Relaxed surfaces of Tb3Au5Zn6 (Immm)

Miller indices refer to the conventional cell with roughly a = 4.4 Å, b = 9.7 Å, c = 12.8 Å. A slab's termination, or an adsorbate's site, needn't be the most stable one. Unless it was free, the lattice is the bulk crystal's, which may come from another functional.

A (011) slab (20 Au, 12 Tb and 24 Zn atoms), relaxed in r2SCAN:
56
Lattice="8.2021 0 0 -2.2891 8.3583 0 0 0 30.5866" pbc="T T F"
Au 4.565 3.499 8.102
Zn 2.036 2.802 8.386
Zn 0.922 7.002 8.596
Zn 4.019 1.041 8.83
Zn 2.894 5.384 8.768
Au 1.505 0.447 9.341
Tb 6.953 2.003 9.346
Tb 5.893 6.022 9.333
Au 0.478 4.591 9.367
Zn 3.209 7.621 10.003
Zn 4.489 3.504 10.637
Au 5.497 8.256 11.31
Au 4.373 1.109 11.514
Au 6.926 4.133 11.462
Au 3.094 5.455 11.484
Tb 1.48 2.589 11.668
Tb 0.229 6.876 11.72
Zn 5.556 6.011 12.595
Zn 6.769 1.855 12.679
Tb 4.332 3.44 13.716
Tb 3.222 7.613 13.716
Au 2.817 0.758 13.817
Au 1.615 4.95 13.775
Zn 0.295 0.081 13.866
Zn -0.891 4.248 14.032
Zn 1.291 2.601 14.771
Zn 0.085 6.764 14.784
Au 5.776 6.122 15.25
Au 7.029 1.878 15.337
Zn 4.518 1.235 15.802
Zn 3.312 5.399 15.816
Zn 5.494 3.752 16.554
Zn 4.308 7.919 16.721
Au 2.987 3.049 16.812
Au 1.786 7.241 16.77
Tb 1.381 0.386 16.87
Tb 0.271 4.56 16.871
Zn 6.036 6.145 17.907
Zn 7.249 1.989 17.991
Tb 4.374 1.124 18.866
Tb 3.123 5.41 18.918
Au 1.508 2.544 19.103
Au 5.88 3.866 19.125
Au 0.23 6.89 19.072
Au 5.019 8.101 19.277
Zn 0.114 4.496 19.95
Zn 1.393 0.378 20.584
Au 4.125 3.408 21.219
Tb 5.852 5.996 21.241
Au 3.098 7.552 21.245
Tb 6.912 1.978 21.254
Zn 1.709 2.615 21.818
Zn 0.584 6.959 21.756
Zn 3.68 0.998 21.991
Zn 2.567 5.198 22.201
Au 0.038 4.5 22.485

A (011) slab (10 Au, 6 Tb and 12 Zn atoms), relaxed in r2SCAN with the first 11 atoms held:
28
Lattice="4.3331 0 0 2.1665 7.9108 0 0 0 30.0236" pbc="T T F"
Zn 4.333 7.06 12.656
Tb 2.167 5.13 13.71
Au 4.333 2.907 13.765
Zn 4.333 0.309 13.982
Zn 2.167 1.903 14.73
Au 4.333 7.232 15.293
Zn 4.333 4.649 15.856
Zn 2.167 6.244 16.605
Au 2.167 3.646 16.822
Tb 4.333 1.423 16.876
Zn 4.333 7.403 17.931
Au 2.165 5.44 7.979
Zn 2.166 2.735 8.345
Zn 4.331 4.218 8.818
Au 4.333 1.677 9.29
Tb 4.331 7.289 9.257
Zn 2.166 5.318 10.517
Au 2.166 7.785 11.4
Au 4.333 4.497 11.505
Tb 2.167 2.185 11.588
Tb 4.333 4.463 18.887
Au 2.166 1.982 19.042
Au 2.166 6.9 19.208
Zn 4.333 1.436 20.521
Au 2.167 4.963 21.232
Tb 4.333 7.19 21.188
Zn 2.167 2.371 21.659
Zn 4.333 3.713 21.958

A (123) slab (25 Au, 15 Tb and 30 Zn atoms), relaxed in r2SCAN:
70
Lattice="8.2021 0 0 -3.2342 12.4598 0 0 0 27.2563" pbc="T T F"
Zn 0.789 11.477 7.917
Au 0.767 8.943 8.014
Zn 5.439 1.21 8.129
Zn 7.475 2.787 8.315
Tb -0.383 5.808 8.346
Au 7.909 0.264 8.363
Zn 2.735 4.564 8.375
Au 5.159 3.854 8.655
Tb 2.468 1.443 8.85
Zn 4.852 6.478 8.822
Zn -1.74 8.398 8.782
Tb 3.726 9.908 8.926
Au 2.315 6.97 9.199
Au -1.549 10.933 9.15
Au 0.932 3.686 10.106
Au 1.801 12.031 10.274
Zn 4.834 2.113 10.649
Zn 6.71 4.389 10.792
Tb 0.618 9.115 10.833
Zn 0.577 6.071 11.126
Zn 3.829 7.815 11.116
Tb 7.808 0.947 11.211
Au 6.334 7.085 11.188
Tb 3.648 4.813 11.371
Zn -2.353 9.754 11.398
Zn -0.699 11.888 11.421
Au 2.405 2.017 11.803
Au 3.302 10.248 11.819
Au 5.977 2.932 12.792
Au 2.104 6.936 12.98
Zn 6.103 5.469 13.261
Tb 1.686 12.441 13.299
Zn -0.386 7.622 13.377
Zn 4.87 11.264 13.549
Tb 0.755 4.094 13.628
Au -0.862 10.324 13.628
Zn 1.608 9.385 13.707
Zn 1.896 0.567 13.88
Zn 3.608 2.72 13.996
Tb 4.791 8.207 13.957
Au 7.607 1.253 14.276
Au 3.734 5.257 14.464
Au 3.175 10.401 15.437
Au -0.895 6.172 15.453
Zn -1.026 8.761 15.835
Tb 6.063 3.376 15.886
Zn 0.629 10.894 15.858
Tb 1.904 7.242 16.045
Zn 5.883 0.374 16.141
Au 3.378 1.104 16.068
Zn 0.933 2.118 16.13
Tb -2.343 11.533 16.423
Zn 3.001 3.8 16.464
Zn 4.878 6.075 16.607
Au 4.677 8.618 16.982
Au 0.578 4.503 17.15
Au 7.397 1.219 18.058
Au -0.176 9.716 18.106
Tb 2.752 10.741 18.331
Zn 4.86 1.711 18.434
Tb -0.958 6.746 18.407
Zn 0.015 12.251 18.475
Au 4.552 4.335 18.601
Tb 1.893 2.381 18.91
Zn 6.977 3.625 18.881
Zn 2.237 5.402 18.941
Au 1.803 7.925 18.893
Zn 4.272 6.978 19.127
Au -2.492 11.706 19.242
Zn 5.689 9.172 19.339

A (013) slab (30 Au, 18 Tb and 36 Zn atoms), relaxed in r2SCAN:
84
Lattice="8.6661 0 0 2.1665 15.6138 0 0 0 26.9368" pbc="T T F"
Zn 8.662 3.609 7.655
Tb 8.662 0.536 7.882
Zn 4.33 3.27 7.97
Tb 2.166 5.523 8.434
Tb 6.497 5.53 8.435
Au 2.03 2.467 8.752
Au 6.628 2.469 8.753
Zn 4.338 12.823 9.127
Zn 8.661 12.834 9.132
Zn 2.169 8.857 9.27
Zn 6.496 8.865 9.267
Au 4.334 7.441 9.522
Au 8.664 7.46 9.52
Au 4.301 15.39 9.759
Au 8.699 15.396 9.769
Au 2.165 11.472 9.886
Au 6.5 11.494 9.903
Zn 4.336 9.968 10.124
Zn 8.662 9.971 10.152
Zn 2.168 14.038 10.215
Zn 6.499 14.104 10.2
Au 4.333 4.792 10.335
Au 8.665 4.807 10.305
Tb 4.332 1.567 10.876
Tb 8.667 1.585 11.132
Zn 2.171 3.684 11.128
Zn 6.495 3.685 11.131
Tb 2.162 6.71 11.747
Tb 6.504 6.709 11.755
Zn 2.157 10.075 12.144
Tb 4.345 12.361 12.064
Tb 8.654 12.375 12.072
Zn 6.509 10.07 12.153
Zn 2.208 0.055 12.484
Zn 6.46 0.065 12.498
Au 8.669 8.831 12.677
Au 4.331 8.856 12.654
Zn 8.669 4.116 12.818
Zn 4.332 3.985 12.886
Au 2.168 14.351 12.877
Au 6.501 14.344 12.972
Au 2.125 2.551 13.464
Au 6.541 2.564 13.473
Au 4.332 6.385 13.965
Zn 8.663 0.998 14.119
Zn 4.334 1.129 14.051
Au 8.665 6.377 14.06
Au 2.164 11.897 14.26
Au 6.502 11.872 14.283
Zn 2.206 5.05 14.439
Zn 6.458 5.06 14.453
Zn 4.324 10.658 14.783
Zn 8.675 10.654 14.792
Tb 2.179 8.354 14.865
Tb 6.488 8.367 14.872
Tb 4.329 14.019 15.182
Tb 8.671 14.018 15.19
Zn 2.171 1.43 15.806
Zn 6.495 1.431 15.809
Tb 8.666 3.53 15.805
Tb 4.334 3.548 16.061
Au 4.333 0.323 16.602
Au 8.667 0.308 16.632
Zn 4.334 6.624 16.737
Zn 8.665 6.69 16.722
Zn 2.171 10.757 16.784
Zn 6.497 10.761 16.812
Au 4.332 9.234 17.034
Au 8.668 9.256 17.051
Au 2.134 5.333 17.168
Au 6.532 5.338 17.178
Au 2.168 13.269 17.417
Au 6.499 13.287 17.415
Zn 4.337 11.864 17.67
Zn 8.663 11.872 17.667
Zn 2.172 7.895 17.805
Zn 6.495 7.906 17.81
Au 2.038 2.646 18.183
Au 6.636 2.647 18.185
Tb 4.336 15.199 18.502
Tb 8.666 15.205 18.502
Zn 4.337 1.845 18.967
Tb 8.67 4.579 19.055
Zn 8.671 1.506 19.282

A (012) slab (20 Au, 12 Tb and 24 Zn atoms), relaxed in r2SCAN:
56
Lattice="4.3331 0 0 0 22.8503 0 0 0 25.0933" pbc="T T F"
Au 2.167 4.994 7.814
Zn 0 19.766 7.893
Au 0 22.469 8.338
Zn 0 3.81 8.499
Zn 0 10.222 8.48
Tb 2.167 12.425 8.497
Tb 0 6.993 8.737
Zn 2.167 15.891 8.674
Zn 2.167 21.17 8.661
Tb 2.167 1.639 8.909
Au 2.167 18.565 8.856
Au 0 14.538 9.194
Au 2.167 9.216 9.299
Zn 0 17.124 9.387
Zn 2.167 4.44 10.339
Au 0 12.066 10.458
Zn 0 0.518 10.773
Tb 0 19.92 10.809
Au 2.167 6.962 10.957
Au 0 3.111 11.098
Au 2.167 22.038 11.306
Zn 2.167 11.103 11.444
Zn 2.167 17.689 11.359
Tb 2.167 14.271 11.482
Zn 0 5.692 11.569
Tb 0 8.977 11.694
Zn 2.167 1.708 12.028
Au 0 16.512 12.041
Zn 0 11.802 13.065
Au 2.167 19.848 13.052
Tb 2.167 4.533 13.399
Zn 2.167 7.817 13.524
Zn 0 2.406 13.649
Tb 0 22.088 13.611
Zn 0 18.67 13.734
Au 0 14.322 13.787
Au 2.167 10.399 13.995
Au 0 6.547 14.136
Zn 2.167 12.991 14.32
Tb 2.167 16.44 14.285
Au 2.167 1.444 14.636
Zn 0 9.07 14.755
Zn 2.167 19.236 15.706
Au 0 4.293 15.794
Au 2.167 21.822 15.899
Tb 0 11.87 16.184
Au 0 17.795 16.237
Tb 2.167 6.516 16.356
Zn 0 15.19 16.432
Zn 0 20.469 16.419
Tb 0 1.084 16.596
Zn 2.167 3.288 16.613
Zn 2.167 9.7 16.594
Au 2.167 13.891 16.756
Zn 2.167 16.593 17.2
Au 0 8.516 17.279

A (001) slab (10 Au, 6 Tb and 12 Zn atoms), relaxed in r2SCAN with the first 11 atoms held:
28
Lattice="4.3331 0 0 0 9.5187 0 0 0 26.294" pbc="T T F"
Tb 0 0 11.378
Au 0 3.378 12.064
Au 0 6.14 12.064
Zn 2.167 2.003 12.285
Zn 2.167 7.515 12.285
Au 2.167 0 14.009
Zn 0 1.642 14.009
Tb 2.167 4.759 14.009
Zn 0 7.876 14.009
Zn 2.167 2.003 15.733
Zn 2.167 7.515 15.733
Zn 2.167 3.24 7.703
Zn 2.167 6.279 7.703
Tb 0 0 7.98
Au 0 4.759 7.98
Au 2.167 1.372 9.535
Zn 0 2.659 9.511
Zn 0 6.859 9.511
Au 2.167 8.147 9.535
Tb 2.167 4.759 10.347
Au 0 3.393 15.93
Au 0 6.126 15.93
Tb 0 0 16.714
Tb 2.167 4.759 17.677
Au 2.167 1.442 18.315
Au 2.167 8.077 18.315
Zn 0 2.792 18.685
Zn 0 6.727 18.685

A (130) slab (25 Au, 15 Tb and 30 Zn atoms), relaxed in r2SCAN with the first 21 atoms held:
70
Lattice="10.2384 0 0 2.4385 9.9438 0 0 0 28.1348" pbc="T T F"
Zn 4.208 1.109 11.821
Zn 2.08 3.822 11.821
Zn 10 7.844 12.72
Zn 1.6 1.255 12.81
Au 12.139 9.522 12.765
Zn 9.521 5.277 13.709
Zn 7.393 7.99 13.709
Au 7.642 3.523 13.879
Au 5.242 6.583 13.879
Tb 6.701 0.569 14.045
Tb 4.425 3.471 14.045
Tb 2.149 6.372 14.045
Au 3.608 0.358 14.211
Au 1.207 3.419 14.211
Zn 9.567 1.665 14.381
Zn 3.895 8.896 14.381
Zn 7.249 5.686 15.28
Au 9.388 7.364 15.325
Zn 11.527 9.041 15.37
Zn 6.77 3.119 16.269
Zn 4.642 5.832 16.269
Zn 6.954 5.454 8.235
Au 8.037 0.621 8.65
Au 2.518 7.658 8.65
Zn 10.224 2.187 8.69
Zn 4.559 9.409 8.69
Tb 5.063 0.704 9.024
Tb 1.89 4.75 9.024
Zn 7.057 3.033 9.11
Au 9.17 4.552 9.054
Zn 4.626 6.131 9.11
Au 6.605 7.821 9.054
Tb 9.719 7.624 9.166
Au 2.259 1.772 10.041
Zn 0.006 0.005 10.142
Zn 4.429 3.474 10.119
Zn 7.709 0.257 11.154
Zn 2.086 7.426 11.154
Au 10.421 5.671 11.338
Au 7.99 8.771 11.338
Tb 7.131 5.593 11.539
Au 6.375 2.531 11.605
Tb 9.486 2.772 11.578
Au 3.976 5.589 11.605
Tb 4.952 8.553 11.578
Au 4.875 1.27 16.541
Tb 1.749 1.372 16.538
Tb 9.592 4.147 16.505
Au 2.394 4.432 16.541
Tb 6.312 8.329 16.505
Au 8.624 1.264 16.739
Au 3.282 8.074 16.739
Zn 11.348 6.684 16.971
Zn 9.194 9.43 16.971
Zn 4.616 3.621 17.532
Zn 8.814 6.914 17.914
Au 6.701 5.256 17.983
Tb 11.873 9.313 18.929
Zn 4.273 0.537 19.079
Tb 6.829 2.177 19.101
Au 9.83 2.353 19.055
Zn 1.539 4.022 19.079
Tb 3.741 6.114 19.101
Au 4.626 8.987 19.055
Zn 8.877 4.739 19.414
Zn 6.717 7.493 19.414
Au 10.975 6.489 19.503
Au 8.916 9.114 19.503
Zn 1.819 1.427 19.92
Au 3.865 3.031 19.87

A (130) slab (50 Au, 30 Tb and 60 Zn atoms), relaxed in r2SCAN:
140
Lattice="10.2384 0 0 -4.877 19.8876 0 0 0 28.2697" pbc="T T F"
Zn 4.915 12.302 7.961
Zn -1.163 8.935 8.24
Au 6.983 10.607 8.189
Au 4.623 6.54 8.611
Zn 4.468 2.025 8.728
Au 2.376 3.678 8.67
Zn 6.781 4.97 8.705
Zn 2.367 12.017 8.658
Au 0.188 13.704 8.738
Zn 4.591 14.852 8.672
Au 2.517 16.649 8.798
Zn 6.794 7.97 8.921
Tb -0.577 3.609 9.038
Tb 4.219 9.498 9.07
Zn -0.795 11.346 9.059
Tb -2.808 13.587 9.139
Tb 1.674 19.516 9.119
Zn 1.426 1.216 9.184
Au -1.343 6.514 9.171
Au 1.147 9.684 9.191
Zn 4.553 18.263 9.204
Tb 1.68 6.613 9.292
Au -3.719 16.65 9.334
Au -1.447 19.52 9.309
Tb -0.557 16.596 9.416
Au 6.837 2.602 10.018
Zn 9.135 0.84 10.095
Zn 4.657 4.264 10.11
Zn 2.314 14.361 10.166
Au 4.347 12.702 10.57
Zn 6.507 10.996 10.676
Zn 4.333 6.794 11.148
Zn 2.173 3.997 11.193
Zn -0.173 14.051 11.275
Zn 2.003 16.8 11.304
Au -0.024 5.329 11.417
Au 2.479 8.593 11.411
Au 6.234 8.568 11.49
Au -2.348 15.431 11.502
Au 0.177 18.594 11.522
Tb 7.215 5.666 11.612
Tb -0.854 8.725 11.568
Tb 1.591 11.551 11.642
Au -1.481 11.802 11.608
Tb -3.246 18.599 11.602
Tb 3.972 1.518 11.655
Au 0.812 1.743 11.703
Tb 4.811 15.657 11.666
Zn 8.787 3.028 11.843
Au 3.856 18.686 11.755
Zn 6.922 0.662 11.882
Zn 4.379 10.387 11.965
Zn 6.56 13.192 12.023
Au 4.179 4.722 12.737
Zn 1.972 6.417 12.755
Zn 6.315 3.041 12.902
Au 1.778 14.713 12.876
Zn -0.381 16.416 12.895
Zn 3.919 13.031 13.15
Zn -0.584 6.282 13.737
Au 7.454 7.696 13.844
Zn 1.55 8.984 13.763
Zn -0.878 18.905 13.841
Au -0.316 10.797 13.923
Zn -2.961 16.235 13.857
Au 2.134 0.828 13.978
Au 5.092 17.622 14.02
Tb 9.162 0.845 14.135
Tb 1.158 3.724 14.081
Tb 4.424 7.876 14.069
Tb 6.723 10.788 14.135
Au 8.355 3.954 14.249
Tb -1.216 13.701 14.2
Tb 2.05 17.853 14.188
Au 5.951 0.861 14.291
Au 3.524 10.779 14.347
Zn 4.086 2.672 14.429
Zn 6.169 5.342 14.413
Au 5.992 13.881 14.425
Zn 1.658 12.593 14.507
Zn 3.792 15.295 14.533
Zn -0.71 8.546 15.119
Zn 3.589 5.16 15.375
Au 1.43 6.864 15.394
Zn -3.107 18.536 15.367
Zn 1.236 15.16 15.515
Au -0.971 16.855 15.532
Zn 6.886 8.385 16.247
Zn -1.171 11.19 16.305
Zn 1.163 1.027 16.388
Zn 4.66 18.549 16.427
Au -0.648 2.891 16.515
Tb 4.113 0.171 16.615
Tb 8.636 5.92 16.603
Tb 1.617 10.026 16.628
Au 2.396 19.834 16.567
Au 3.031 2.983 16.748
Tb 6.454 2.978 16.668
Au 4.689 9.774 16.662
Tb 4.062 12.851 16.701
Tb 6.231 15.911 16.657
Au 5.556 6.145 16.767
Au -3.026 13.008 16.78
Au 0.729 12.983 16.859
Au 3.232 16.247 16.853
Zn 1.205 4.777 16.966
Zn 3.381 7.526 16.995
Zn -1.125 14.782 17.122
Zn 1.035 17.58 17.077
Zn 6.939 10.581 17.594
Au -1.139 8.875 17.7
Zn 0.894 7.216 18.104
Zn 9.188 0.849 18.175
Zn -1.448 17.312 18.16
Au -3.629 18.975 18.252
Au 6.927 4.927 18.936
Tb 3.765 4.981 18.853
Au 4.655 2.057 18.961
Tb 1.528 14.964 18.977
Zn 6.659 0.473 19.086
Zn 8.893 3.314 19.066
Tb 6.016 7.99 19.13
Au 2.061 11.893 19.079
Au 4.551 15.062 19.099
Tb 1.534 2.06 19.151
Zn 4.003 10.231 19.21
Tb -1.011 12.079 19.2
Tb 3.785 17.968 19.232
Zn 6.652 13.606 19.348
Au 0.691 4.928 19.471
Au 3.02 7.872 19.532
Zn -1.26 19.551 19.542
Zn -1.383 6.725 19.598
Zn 0.841 9.56 19.612
Zn -3.573 16.607 19.565
Au 0.832 17.899 19.599
Au -1.415 15.037 19.659
Zn 4.371 12.642 20.03
Au 6.463 10.97 20.08
Zn -1.707 9.275 20.309
